Computed properties of Hf8Ru3Zn (P4/mmm)

This crystal was derived from Zr8Ru3Zn (P4/mmm; itself a constructed crystal) by replacing Zr by Hf.

We optimised the atoms and lattice with plane-wave PBEsol in our DFT code, keeping the symmetry. For comparison we relaxed it with the machine-learned potential MACE-MPA-0, r2SCAN (our DFT code) and BEEF-vdW (VASP).

Computing times, on virtual CPUs of a shared AMD EPYC server
Method | k-points | One run
PBEsol (our DFT code) | 9×9×2 | 54 s on 1 CPU
BEEF-vdW (VASP) | 9×9×2 | not given
r2SCAN (our DFT code) | 9×9×2 | 59 s on 1 CPU
MACE-MPA-0 | n/a | under 1 s on 1 CPU
One run is the wall time to compute the 12-atom cell from scratch, at fixed geometry with those k-points, plus any analysis of its bands, orbitals and charges, which differs between methods.

BEEF-vdW is a GGA with nonlocal correlation for dispersion forces, fitted with surface chemistry in mind. The density of states is a broadened average over interpolated bands, and can be 20% or more from the value at the Fermi level itself.

data_Hf8Ru3Zn
_symmetry_space_group_name_H-M 'P4/mmm'
_symmetry_Int_Tables_number 123
_cell_length_a 3.215
_cell_length_b 3.215
_cell_length_c 21.212
_cell_angle_alpha 90
_cell_angle_beta 90
_cell_angle_gamma 90
loop_
_atom_site_label
_atom_site_fract_x
_atom_site_fract_y
_atom_site_fract_z
Zn1 0 0 0.5
Hf1 0 0 0.1703
Hf2 0 0 0.3211
Hf3 0.5 0.5 0.0751
Hf4 0.5 0.5 0.4168
Ru1 0 0 0
Ru2 0.5 0.5 0.2454

Property | PBEsol | MACE-MPA-0 | r2SCAN | BEEF-vdW
Formation energy (eV/atom) | −0.388 | −0.412 | −0.434 | −0.412
Volume per atom (Å³) | 18.27 | 18.94 | 18.74 | 19.04
Bulk modulus (GPa) | 149 | 150 | 145 | n/a
Density of states within 0.4 eV of E_F (states/eV per atom) | 0.84 | n/a | 0.80 | 0.87
Shear modulus (GPa) | 75 | 58 | 76 | n/a
Debye temperature from elasticity (K) | 295 | 264 | 299 | n/a
Highest phonon at Γ (cm⁻¹) | 184 | 167 | 186 | n/a

It has no band gap in PBEsol.

At 0 K, PBEsol finds no imaginary vibration at the zone centre.